Relaxed structures from a DFT study of Pt on W's site at the 1/2⟨111⟩ edge dislocation in W (Im-3m)

They can include metastable forms and reference structures, such as a clean host or a free molecule. Learned potentials proposed many of the starting structures, and made any amorphous part.

The defect in the dipole's cell (PtW608), relaxed in PBEsol with the first 429 atoms held:
609
Lattice="39.8148 0 0 0.4843 31.2347 -2.5757 0 0 7.7272" pbc="T T T"
W 0.711 15.689 -1.291
W 3.355 15.82 -1.294
W 16.659 15.759 -1.286
W 6.01 15.929 -1.294
W 14.012 15.882 -1.284
W 8.679 15.984 -1.291
W 11.351 15.967 -1.287
W 27.293 19.743 -1.307
W 29.903 19.706 -1.28
W 32.508 19.807 -1.268
W 24.691 19.888 -1.308
W 22.074 20.048 -1.298
W 35.114 19.969 -1.275
W 37.748 20.111 -1.284
W 0.592 20.234 -1.29
W 19.429 20.182 -1.291
W 3.272 20.339 -1.292
W 16.762 20.297 -1.286
W 5.967 20.417 -1.292
W 11.377 20.444 -1.288
W 14.076 20.389 -1.286
W 8.672 20.455 -1.29
W 28.317 24.322 -1.302
W 25.301 24.433 -1.316
W 34.634 24.493 -1.264
W 22.467 24.559 -1.307
W 37.432 24.606 -1.277
W 0.388 24.712 -1.285
W 19.688 24.675 -1.297
W 3.152 24.807 -1.289
W 16.925 24.777 -1.291
W 5.909 24.88 -1.291
W 8.663 24.918 -1.29
W 11.415 24.911 -1.289
W 14.168 24.861 -1.289
W 28.538 28.661 -1.29
W 31.413 28.692 -1.287
W 25.661 28.755 -1.287
W 34.294 28.822 -1.287
W 22.781 28.905 -1.29
W 19.92 29.047 -1.291
W 37.164 28.962 -1.287
W 40.011 29.091 -1.287
W 3.028 29.21 -1.289
W 17.08 29.177 -1.29
W 5.849 29.31 -1.29
W 14.257 29.289 -1.29
W 8.653 29.368 -1.291
W 11.45 29.361 -1.29
W 31.744 24.36 -1.244
W 5.374 9.097 -0.057
W 7.901 9.272 -0.063
W 26.541 22.045 -0.076
W 0.574 0.068 -0.001
W 17.627 0.074 -0.002
W 3.426 0.197 -0.001
W 14.772 0.211 -0.003
W 6.273 0.311 -0.003
W 11.928 0.324 0
W 9.102 0.365 -0.002
W 37.372 4.295 -0.003
W 0.37 4.408 -0.006
W 3.21 4.536 -0.01
W 14.991 4.553 0.006
W 6.105 4.687 -0.01
W 12.079 4.715 -0.001
W 9.093 4.819 0
W 37.193 8.722 -0.002
W 39.901 8.827 -0.008
W 2.76 8.949 -0.023
W 10.375 9.293 0.041
W 37.052 13.234 0.002
W 39.701 13.363 0
W 2.523 13.502 -0.004
W 5.157 13.643 -0.005
W 7.801 13.742 -0.004
W 13.098 13.666 0.002
W 10.452 13.753 0
W 34.318 17.644 0.003
W 36.952 17.787 0.001
W 18.472 17.949 0.001
W 39.592 17.923 -0.003
W 2.43 18.047 -0.005
W 5.097 18.148 -0.005
W 15.82 18.071 0.002
W 7.779 18.21 -0.003
W 10.468 18.217 0
W 13.151 18.166 0.002
W 29.042 21.943 -0.008
W 23.981 22.227 -0.038
W 34.084 22.199 0.041
W 36.724 22.337 0.015
W 21.334 22.366 -0.014
W 18.644 22.481 -0.005
W 39.41 22.452 0.003
W 2.308 22.552 -0.002
W 5.031 22.632 -0.004
W 15.933 22.578 -0.001
W 7.758 22.681 -0.003
W 10.486 22.687 -0.001
W 13.212 22.651 0
W 27.516 26.477 0.012
W 30.499 26.459 -0.01
W 24.566 26.638 -0.007
W 33.462 26.607 0.008
W 21.699 26.785 -0.009
W 36.336 26.751 0.008
W 18.875 26.91 -0.005
W 39.164 26.873 0.003
W 2.158 26.983 0
W 16.072 27.02 -0.002
W 4.952 27.076 -0.002
W 7.733 27.134 -0.003
W 10.508 27.145 -0.002
W 13.285 27.104 -0.001
W 33.269 30.965 0
W 36.119 31.087 -0.002
W 38.972 31.217 -0.001
W 12.895 9.13 0.063
W 31.534 22.019 0.076
W 7.845 6.914 1.249
W 36.509 2.071 1.286
W 39.346 2.193 1.285
W 2.385 2.325 1.284
W 13.895 2.44 1.286
W 5.261 2.468 1.286
W 8.141 2.579 1.282
W 11.014 2.568 1.288
W 36.365 6.465 1.286
W 39.13 6.564 1.281
W 2.091 6.674 1.271
W 4.908 6.789 1.259
W 14.248 6.765 1.31
W 11.331 6.902 1.325
W 36.219 10.936 1.29
W 38.894 11.047 1.287
W 1.731 11.175 1.279
W 4.355 11.326 1.27
W 14.775 11.3 1.302
W 6.958 11.479 1.267
W 9.565 11.543 1.288
W 12.173 11.461 1.306
W 36.124 15.464 1.291
W 38.766 15.598 1.287
W 1.592 15.734 1.284
W 14.896 15.844 1.292
W 4.239 15.86 1.281
W 12.24 15.945 1.29
W 6.899 15.955 1.283
W 9.57 15.986 1.287
W 28.16 19.714 1.275
W 30.771 19.728 1.302
W 25.556 19.831 1.266
W 33.374 19.86 1.307
W 22.949 19.998 1.275
W 35.988 20.02 1.298
W 20.313 20.139 1.283
W 38.631 20.154 1.289
W 1.483 20.271 1.284
W 17.653 20.261 1.288
W 4.169 20.369 1.283
W 6.868 20.435 1.285
W 12.278 20.431 1.289
W 14.973 20.361 1.29
W 9.574 20.457 1.287
W 29.625 24.324 1.299
W 26.275 24.381 1.25
W 32.724 24.407 1.321
W 23.402 24.52 1.266
W 35.573 24.531 1.308
W 20.612 24.637 1.277
W 38.357 24.643 1.295
W 1.309 24.746 1.289
W 17.845 24.745 1.283
W 4.072 24.835 1.286
W 15.086 24.836 1.286
W 6.828 24.898 1.285
W 9.58 24.921 1.286
W 12.332 24.899 1.287
W 26.622 28.713 1.289
W 29.496 28.659 1.29
W 32.372 28.73 1.287
W 23.739 28.855 1.287
W 35.253 28.87 1.289
W 20.871 29.001 1.285
W 38.115 29.006 1.289
W 1.141 29.131 1.288
W 18.025 29.135 1.285
W 3.97 29.246 1.286
W 6.786 29.336 1.285
W 12.383 29.343 1.285
W 15.196 29.255 1.286
W 9.586 29.374 1.285
W 3.644 8.994 2.544
W 6.228 9.16 2.504
W 8.746 9.3 2.54
W 27.375 21.99 2.507
W 24.843 22.174 2.525
W 18.579 0.028 2.575
W 1.525 0.112 2.575
W 4.377 0.238 2.574
W 15.724 0.166 2.573
W 7.218 0.338 2.571
W 12.874 0.291 2.574
W 10.042 0.362 2.574
W 35.505 4.226 2.575
W 38.308 4.331 2.572
W 1.313 4.449 2.568
W 4.167 4.583 2.566
W 7.089 4.737 2.574
W 13.058 4.661 2.581
W 10.076 4.81 2.566
W 38.098 8.755 2.572
W 0.982 8.865 2.564
W 13.754 9.07 2.625
W 11.222 9.255 2.642
W 37.936 13.276 2.577
W 0.766 13.408 2.574
W 3.401 13.55 2.571
W 13.976 13.623 2.578
W 6.037 13.683 2.571
W 11.336 13.732 2.577
W 8.685 13.758 2.573
W 32.56 17.559 2.578
W 35.196 17.692 2.578
W 37.831 17.834 2.575
W 19.353 17.905 2.576
W 0.66 17.966 2.572
W 16.705 18.033 2.577
W 3.317 18.084 2.57
W 14.043 18.138 2.578
W 5.99 18.174 2.571
W 8.675 18.219 2.573
W 11.364 18.205 2.576
W 29.852 21.943 2.608
W 32.369 22.081 2.645
W 34.953 22.248 2.605
W 22.222 22.323 2.556
W 19.544 22.444 2.569
W 37.614 22.377 2.585
W 0.498 22.487 2.577
W 16.838 22.548 2.574
W 3.215 22.581 2.572
W 14.12 22.63 2.576
W 5.939 22.653 2.572
W 8.667 22.688 2.573
W 11.395 22.68 2.575
W 28.518 26.434 2.583
W 31.505 26.505 2.575
W 25.536 26.583 2.568
W 22.649 26.739 2.566
W 34.427 26.659 2.583
W 37.282 26.793 2.581
W 19.814 26.871 2.57
W 40.102 26.911 2.577
W 3.09 27.016 2.574
W 17.005 26.986 2.572
W 5.88 27.1 2.573
W 8.658 27.144 2.573
W 11.433 27.137 2.574
W 14.212 27.08 2.574
W 34.218 31.004 2.575
W 37.07 31.13 2.574
W 3.022 6.712 3.841
W 5.87 6.835 3.829
W 5.223 11.382 3.842
W 7.826 11.514 3.846
W 26.424 19.783 3.842
W 23.821 19.945 3.847
W 27.263 24.342 3.824
W 24.346 24.479 3.839
W 21.538 24.598 3.849
W 34.625 1.996 3.863
W 37.454 2.111 3.861
W 0.48 2.236 3.86
W 3.342 2.372 3.86
W 14.856 2.39 3.862
W 6.223 2.512 3.862
W 11.973 2.532 3.86
W 9.099 2.584 3.859
W 37.286 6.497 3.86
W 0.238 6.599 3.854
W 8.96 6.919 3.85
W 12.319 6.864 3.899
W 37.113 10.971 3.865
W 39.78 11.088 3.86
W 2.609 11.222 3.852
W 13.041 11.413 3.883
W 10.437 11.53 3.874
W 34.358 15.382 3.868
W 37.005 15.508 3.865
W 39.646 15.643 3.862
W 2.473 15.778 3.858
W 15.778 15.802 3.867
W 5.124 15.897 3.857
W 13.127 15.916 3.867
W 7.788 15.974 3.86
W 10.46 15.981 3.864
W 29.031 19.7 3.86
W 31.639 19.763 3.882
W 34.242 19.916 3.879
W 21.195 20.095 3.856
W 36.866 20.067 3.87
W 18.542 20.222 3.863
W 39.518 20.195 3.863
W 2.377 20.306 3.859
W 15.868 20.331 3.865
W 5.068 20.395 3.859
W 7.77 20.447 3.861
W 13.178 20.412 3.865
W 10.476 20.453 3.863
W 30.748 24.329 3.899
W 33.686 24.453 3.89
W 36.505 24.568 3.879
W 18.767 24.71 3.857
W 39.28 24.678 3.868
W 2.231 24.778 3.863
W 16.005 24.808 3.861
W 4.99 24.859 3.861
W 7.746 24.911 3.861
W 10.498 24.919 3.862
W 13.25 24.882 3.862
W 27.58 28.676 3.862
W 30.454 28.664 3.868
W 24.7 28.804 3.863
W 33.333 28.774 3.864
W 36.209 28.917 3.865
W 21.824 28.954 3.861
W 39.063 29.049 3.864
W 18.971 29.092 3.86
W 2.086 29.171 3.863
W 16.137 29.217 3.861
W 4.91 29.28 3.861
W 13.319 29.319 3.861
W 7.72 29.356 3.861
W 10.518 29.371 3.861
W 16.676 0.12 5.149
W 5.325 0.277 5.149
W 13.822 0.253 5.149
W 8.161 0.356 5.148
W 36.438 4.259 5.149
W 39.246 4.369 5.146
W 2.259 4.491 5.142
W 5.133 4.634 5.141
W 11.078 4.768 5.137
W 39.001 8.79 5.146
W 1.873 8.905 5.135
W 4.513 9.043 5.108
W 7.064 9.223 5.073
W 1.645 13.455 5.149
W 4.278 13.598 5.146
W 6.918 13.717 5.147
W 38.711 17.879 5.149
W 1.544 18.008 5.147
W 4.206 18.118 5.146
W 6.884 18.195 5.147
W 28.222 21.951 5.107
W 25.703 22.115 5.086
W 23.107 22.277 5.124
W 20.442 22.406 5.141
W 17.742 22.515 5.148
W 4.122 22.608 5.147
W 6.848 22.669 5.148
W 29.501 26.424 5.149
W 23.604 26.691 5.143
W 20.755 26.829 5.144
W 17.939 26.949 5.147
W 6.806 27.119 5.148
W 9.583 27.148 5.149
W 15.141 27.052 5.149
W 39.438 0.025 5.15
W 2.475 0.155 5.151
W 10.984 0.347 5.151
W 14.028 4.606 5.156
W 8.095 4.783 5.159
W 12.057 9.2 5.225
W 9.556 9.3 5.156
W 36.167 13.195 5.154
W 38.819 13.319 5.152
W 14.854 13.577 5.154
W 12.218 13.703 5.154
W 9.568 13.762 5.15
W 33.439 17.599 5.154
W 36.074 17.739 5.153
W 17.589 17.992 5.153
W 14.932 18.106 5.154
W 9.572 18.221 5.15
W 12.259 18.189 5.153
W 30.696 21.97 5.212
W 33.223 22.145 5.207
W 35.836 22.293 5.172
W 38.511 22.415 5.157
W 1.403 22.52 5.151
W 15.027 22.606 5.151
W 9.577 22.69 5.15
W 12.304 22.668 5.151
W 26.515 26.529 5.15
W 32.489 26.555 5.159
W 35.384 26.706 5.16
W 38.225 26.834 5.155
W 1.223 26.947 5.152
W 4.022 27.047 5.15
W 12.358 27.123 5.15
W 32.322 30.931 5.152
W 35.168 31.045 5.15
W 38.021 31.173 5.15
W 35.567 2.032 6.438
W 38.399 2.151 6.436
W 1.431 2.28 6.436
W 15.814 2.339 6.439
W 4.301 2.42 6.437
W 12.933 2.49 6.436
W 7.182 2.55 6.436
W 10.057 2.582 6.439
W 38.208 6.53 6.435
W 1.163 6.636 6.426
W 3.961 6.749 6.413
W 6.849 6.882 6.393
W 38.005 11.008 6.439
W 0.849 11.131 6.433
W 3.483 11.273 6.424
W 6.089 11.435 6.417
W 8.694 11.537 6.429
W 35.241 15.422 6.443
W 37.886 15.553 6.44
W 13.293 6.811 6.466
W 10.273 6.922 6.451
W 13.906 11.357 6.457
W 11.304 11.501 6.455
W 19.298 15.621 -1.288
W 23.591 8.638 -0.051
W 26.24 4.12 0.002
W 29.006 4.104 -0.004
W 31.789 4.123 0.003
W 23.45 4.183 0.007
W 34.573 4.194 0.001
W 20.658 4.296 0.002
W 17.841 4.415 0.004
W 26.307 8.574 0.042
W 29.013 8.552 0.016
W 31.746 8.574 0.004
W 34.474 8.634 0.003
W 20.857 8.729 0
W 18.154 8.838 0.006
W 15.49 8.968 0.025
W 29.017 13.013 -0.006
W 31.711 13.047 0.004
W 23.66 13.149 0.001
W 26.337 13.053 -0.004
W 34.389 13.124 0.004
W 21.007 13.251 -0.004
W 18.363 13.384 -0.002
W 15.731 13.528 0.002
W 26.378 17.54 -0.004
W 29.028 17.48 -0.001
W 31.679 17.525 0.003
W 23.742 17.668 -0.004
W 21.111 17.812 -0.002
W 27.612 30.895 -0.002
W 30.435 30.887 0.002
W 24.773 30.992 0.001
W 21.919 31.124 0.001
W 25.276 1.924 1.289
W 28.079 1.871 1.289
W 30.875 1.888 1.287
W 22.457 2.026 1.289
W 33.685 1.962 1.288
W 19.625 2.154 1.291
W 16.771 2.29 1.288
W 28.1 6.325 1.29
W 30.849 6.333 1.291
W 22.591 6.437 1.29
W 25.347 6.36 1.29
W 33.604 6.384 1.29
W 19.831 6.534 1.29
W 17.059 6.646 1.299
W 25.417 10.832 1.284
W 28.12 10.79 1.288
W 30.824 10.795 1.291
W 33.527 10.847 1.292
W 22.728 10.914 1.283
W 20.055 11.021 1.285
W 17.403 11.149 1.292
W 25.47 15.331 1.282
W 28.136 15.262 1.285
W 30.807 15.268 1.288
W 33.472 15.345 1.292
W 22.817 15.442 1.283
W 20.178 15.576 1.287
W 17.539 15.714 1.289
W 24.462 8.617 2.54
W 27.168 4.096 2.571
W 29.937 4.099 2.578
W 32.716 4.143 2.577
W 24.383 4.163 2.575
W 21.599 4.267 2.583
W 18.782 4.374 2.578
W 15.946 4.505 2.582
W 27.181 8.563 2.627
W 29.928 8.555 2.578
W 32.658 8.591 2.58
W 21.765 8.696 2.56
W 35.38 8.661 2.577
W 19.054 8.8 2.579
W 16.375 8.921 2.592
W 27.235 13.047 2.567
W 29.92 13.023 2.577
W 24.552 13.105 2.57
W 32.607 13.068 2.579
W 21.895 13.204 2.577
W 35.279 13.158 2.579
W 19.244 13.339 2.572
W 16.608 13.479 2.576
W 27.262 17.512 2.572
W 29.912 17.483 2.576
W 24.621 17.619 2.571
W 21.989 17.765 2.573
W 28.553 30.881 2.577
W 31.378 30.904 2.579
W 25.721 30.951 2.576
W 22.872 31.079 2.577
W 20.016 31.216 2.575
W 26.276 6.31 3.845
W 26.328 10.845 3.842
W 26.211 1.901 3.865
W 29.011 1.868 3.865
W 31.809 1.907 3.864
W 23.399 1.989 3.865
W 20.571 2.111 3.864
W 17.725 2.244 3.865
W 29.017 6.321 3.868
W 31.767 6.346 3.866
W 23.537 6.436 3.88
W 34.526 6.407 3.865
W 20.752 6.499 3.866
W 17.984 6.606 3.871
W 15.194 6.724 3.883
W 29.021 10.786 3.866
W 31.726 10.808 3.866
W 23.641 10.857 3.871
W 34.428 10.874 3.867
W 20.944 10.985 3.86
W 18.283 11.106 3.865
W 15.649 11.247 3.874
W 26.356 15.298 3.859
W 29.026 15.257 3.863
W 31.697 15.287 3.866
W 23.7 15.401 3.858
W 21.057 15.53 3.86
W 18.419 15.668 3.864
W 22.625 8.667 5.143
W 19.942 8.764 5.149
W 25.443 13.08 5.147
W 22.776 13.174 5.146
W 20.125 13.295 5.148
W 28.144 17.49 5.149
W 25.499 17.578 5.147
W 22.866 17.716 5.147
W 25.312 4.138 5.152
W 28.089 4.097 5.154
W 30.862 4.109 5.154
W 22.524 4.224 5.151
W 33.643 4.167 5.152
W 19.721 4.335 5.154
W 16.897 4.46 5.158
Pt 25.394 8.588 5.158
W 28.153 8.552 5.159
W 30.851 8.563 5.159
W 33.565 8.611 5.155
W 36.287 8.691 5.152
W 17.263 8.878 5.163
W 14.616 9.017 5.187
W 28.126 13.026 5.152
W 30.815 13.031 5.154
W 33.498 13.093 5.154
W 17.486 13.43 5.151
W 30.796 17.5 5.153
W 20.233 17.86 5.151
W 26.666 30.921 5.15
W 29.493 30.877 5.152
W 23.821 31.032 5.153
W 20.968 31.171 5.151
W 27.146 1.882 6.44
W 29.943 1.876 6.441
W 32.746 1.933 6.44
W 24.339 1.956 6.44
W 21.514 2.068 6.44
W 18.676 2.198 6.441
W 29.934 6.324 6.442
W 27.159 6.359 6.427
W 32.688 6.361 6.443
W 35.443 6.434 6.439
W 21.672 6.467 6.438
W 18.909 6.57 6.445
W 27.195 10.768 6.423
W 29.923 10.789 6.442
W 32.629 10.826 6.444
W 21.834 10.949 6.433
W 35.322 10.904 6.443
W 19.168 11.062 6.439
W 16.521 11.196 6.447
W 27.245 15.276 6.436
W 29.917 15.257 6.441
W 32.585 15.313 6.443
W 24.584 15.361 6.433
W 21.937 15.487 6.435
W 24.418 6.348 6.462
W 16.127 6.685 6.455
W 24.506 10.886 6.451

The defect in the perfect supercell (PtW215), relaxed in PBEsol with the first 40 atoms held:
216
Lattice="21.8559 0 0 10.9279 20.0759 3.8636 0 0 7.7272" pbc="T T T"
W 13.66 0 0
W 14.571 0 2.576
W 14.571 8.923 2.576
W 9.107 13.384 2.576
W 11.839 13.384 2.576
W 14.571 13.384 2.576
W 17.303 13.384 2.576
W 13.66 2.231 3.864
W 13.66 6.692 3.864
W 13.66 11.153 3.864
W 21.856 15.615 3.864
W 24.588 15.615 3.864
W 27.32 15.615 3.864
W 12.749 0 5.152
W 12.749 8.923 5.152
W 10.017 13.384 5.152
W 12.749 13.384 5.152
W 15.481 13.384 5.152
W 18.213 13.384 5.152
W 23.677 17.845 5.152
W 26.409 17.845 5.152
W 11.839 11.153 6.439
W 14.571 11.153 6.439
W 20.035 15.615 6.439
W 22.767 15.615 6.439
W 25.499 15.615 6.439
W 28.231 15.615 6.439
W 13.66 8.923 7.727
W 10.928 13.384 7.727
W 13.66 13.384 7.727
W 16.392 13.384 7.727
W 24.588 17.845 7.727
W 12.749 11.153 9.015
W 15.481 11.153 9.015
W 20.945 15.615 9.015
W 23.677 15.615 9.015
W 26.409 15.615 9.015
W 29.141 15.615 9.015
W 22.767 17.845 10.303
W 25.499 17.845 10.303
W 0.001 0 -0.001
W 2.732 -0.001 0.001
W 5.465 0.001 0.004
W 8.195 0.002 0.001
W 10.928 0 0.001
W 16.393 0.001 0
W 19.126 0.002 0
W 1.811 2.192 1.312
W 7.285 2.231 1.291
W 10.018 2.229 1.29
W 12.749 2.231 1.289
W 15.481 2.231 1.288
W 18.216 2.232 1.287
W 20.948 2.232 1.285
W 4.531 2.259 1.277
W 7.287 6.693 1.291
W 10.019 6.693 1.291
W 12.749 6.692 1.289
W 15.481 6.692 1.287
W 23.664 6.725 1.306
W 22.789 4.459 2.524
W 3.646 0.002 2.578
W 6.369 0.01 2.572
W 9.107 0 2.578
W 11.839 0 2.577
W 17.303 0.001 2.576
W 20.036 0.002 2.575
W 3.658 4.463 2.619
W 6.369 4.463 2.592
W 9.105 4.462 2.578
W 11.84 4.462 2.577
W 14.572 4.462 2.577
W 17.302 4.461 2.574
W 20.037 4.462 2.575
W 6.368 8.914 2.572
W 9.106 8.923 2.578
W 11.839 8.923 2.577
W 17.303 8.922 2.575
W 20.035 8.922 2.575
W 22.763 8.932 2.581
W 25.5 8.922 2.577
W 20.034 13.384 2.575
W 22.766 13.385 2.576
W 25.498 13.383 2.575
W 28.231 13.383 2.577
W 2.733 2.231 3.866
W 5.465 2.232 3.865
W 8.195 2.233 3.867
W 10.928 2.232 3.866
W 16.393 2.231 3.863
W 19.127 2.233 3.862
W 21.857 2.23 3.867
W 5.465 6.693 3.864
W 8.194 6.691 3.867
W 10.928 6.692 3.865
W 16.393 6.691 3.862
W 19.126 6.69 3.861
W 21.856 6.691 3.863
W 24.588 6.692 3.864
W 8.196 11.152 3.863
W 10.928 11.154 3.864
W 16.392 11.154 3.864
W 19.125 11.152 3.865
W 21.855 11.154 3.864
W 24.588 11.155 3.863
W 27.321 11.154 3.863
W 10.929 15.616 3.864
W 13.66 15.613 3.864
W 16.392 15.616 3.865
W 19.123 15.616 3.865
W 30.052 15.615 3.863
W 20.953 4.461 5.137
W 23.664 4.462 5.112
W 18.214 8.923 5.15
W 26.413 8.932 5.146
W 1.821 0.001 5.152
W 7.286 0.002 5.153
W 10.018 0.001 5.153
W 15.482 0 5.151
W 18.215 0.001 5.15
W 20.952 0.009 5.157
W 4.532 4.465 5.207
W 7.285 4.462 5.154
W 10.02 4.462 5.155
W 12.749 4.461 5.152
W 15.481 4.462 5.151
W 18.216 4.461 5.15
W 7.284 8.921 5.153
W 10.018 8.922 5.152
W 15.482 8.922 5.151
W 20.952 8.914 5.155
W 23.675 8.922 5.151
W 7.285 13.384 5.152
W 20.945 13.384 5.151
W 23.679 13.384 5.151
W 26.41 13.386 5.151
W 10.016 17.845 5.153
W 12.75 17.847 5.152
W 15.482 17.846 5.152
W 18.214 17.847 5.153
W 20.945 17.846 5.151
W 29.141 17.846 5.152
W 3.657 2.197 6.421
W 6.376 2.232 6.444
W 9.107 2.232 6.441
W 11.84 2.231 6.441
W 14.572 2.231 6.439
W 17.302 2.23 6.438
W 20.035 2.231 6.439
W 6.373 6.691 6.445
W 9.105 6.691 6.441
W 11.84 6.692 6.441
W 14.571 6.691 6.439
W 17.303 6.693 6.438
W 20.035 6.693 6.438
W 25.509 6.73 6.418
W 6.376 11.155 6.439
W 9.107 11.153 6.439
W 17.303 11.153 6.44
W 20.034 11.152 6.439
W 22.767 11.153 6.44
W 25.498 11.152 6.44
W 9.107 15.615 6.439
W 11.838 15.614 6.441
W 14.57 15.615 6.44
W 17.303 15.615 6.44
W 11.835 20.066 6.447
W 22.791 2.26 6.456
W 22.79 6.665 6.452
Pt 2.736 4.456 7.73
W 5.509 4.462 7.736
W 8.209 4.462 7.734
W 10.929 4.462 7.728
W 13.661 4.462 7.728
W 16.392 4.461 7.727
W 19.113 4.462 7.722
W 21.814 4.463 7.719
W 5.464 8.923 7.73
W 8.195 8.921 7.728
W 10.927 8.922 7.728
W 16.392 8.922 7.727
W 19.126 8.921 7.727
W 21.856 8.922 7.725
W 24.588 8.925 7.727
W 8.196 13.384 7.728
W 19.125 13.383 7.727
W 21.856 13.383 7.726
W 24.588 13.386 7.727
W 27.319 13.383 7.727
W 10.927 17.845 7.729
W 13.66 17.844 7.729
W 16.394 17.845 7.727
W 19.124 17.847 7.726
W 21.856 17.845 7.727
W 27.32 17.845 7.727
W 30.052 17.847 7.729
W 4.531 6.663 9.001
W 18.214 6.691 9.014
W 20.945 6.692 9.012
W 7.286 11.152 9.016
W 10.017 11.152 9.015
W 18.213 11.153 9.015
W 20.944 11.154 9.015
W 23.678 11.153 9.014
W 26.41 11.154 9.014
W 10.018 15.616 9.015
W 12.75 15.616 9.016
W 15.482 15.614 9.016
W 18.214 15.615 9.016
W 15.486 20.067 9.011
W 11.838 17.845 10.305
W 14.571 17.846 10.305
W 17.304 17.845 10.304
W 20.035 17.846 10.303
W 28.232 17.847 10.303
W 30.963 17.847 10.303
